Relaxed surfaces of Hf2TiN (P63/mmc)

Miller indices refer to the conventional cell with roughly a = 3.1 Å, c = 15.0 Å. A slab's termination, or an adsorbate's site, needn't be the most stable one. Unless it was free, the lattice is the bulk crystal's, which may come from another functional.

A (0001) slab (4 Hf, 2 N and 2 Ti atoms), relaxed in r2SCAN with the first 3 atoms held:
8
Lattice="3.156 0 0 -1.578 2.7331 0 0 0 27.5693" pbc="T T F"
Ti 0 1.822 12.572
Hf 1.578 0.911 14.997
N 0 0 16.321
Hf 0 1.822 7.53
N 0 0 8.799
Hf 1.578 0.911 10.101
Hf 0 1.822 17.675
Ti 1.578 0.911 20.004

A (0001) slab with O added as an adsorbate (12 Hf, 6 N, 1 O and 6 Ti atoms), relaxed in r2SCAN with the first 18 atoms held:
25
Lattice="0 5.4663 0 -4.7339 2.7331 0 0 0 27.5693" pbc="T T F"
Hf -3.156 1.822 6.28
Hf 0 1.822 6.28
Hf -1.578 4.555 6.28
N 0 0 7.549
N -1.578 2.733 7.549
N -3.156 5.466 7.549
Hf -1.578 0.911 8.851
Hf -3.156 3.644 8.851
Hf 0 3.644 8.851
Ti -3.156 1.822 11.322
Ti 0 1.822 11.322
Ti -1.578 4.555 11.322
Hf -1.578 0.911 13.747
Hf -3.156 3.644 13.747
Hf 0 3.644 13.747
N 0 0 15.071
N -1.578 2.733 15.071
N -3.156 5.466 15.071
Hf -3.155 1.822 16.408
Hf 0 1.823 16.408
Hf -1.579 4.555 16.408
Ti -1.486 0.858 18.785
Ti -3.248 3.591 18.785
Ti 0 3.75 18.785
O 0 0 19.665

A (0001) slab with O added as an adsorbate (12 Hf, 6 N, 1 O and 6 Ti atoms), relaxed in r2SCAN with the first 15 atoms held:
25
Lattice="0 5.4663 0 -4.7339 2.7331 0 0 0 27.5693" pbc="T T F"
Ti -1.578 0.911 6.315
Ti -3.156 3.644 6.315
Ti 0 3.644 6.315
Hf -3.156 1.822 8.644
Hf 0 1.822 8.644
Hf -1.578 4.555 8.644
N 0 0 9.999
N -1.578 2.733 9.999
N -3.156 5.466 9.999
Hf -1.578 0.911 11.322
Hf -3.156 3.644 11.322
Hf 0 3.644 11.322
Ti -3.156 1.822 13.747
Ti 0 1.822 13.747
Ti -1.578 4.555 13.747
Hf -1.578 0.911 16.162
Hf -3.156 3.644 16.182
Hf 0 3.644 16.182
N -0.024 0.014 17.534
N -1.578 2.705 17.534
N -3.132 5.481 17.534
Hf -3.124 1.804 18.808
Hf -0.032 1.804 18.809
Hf -1.578 4.592 18.809
O -1.578 0.911 19.866
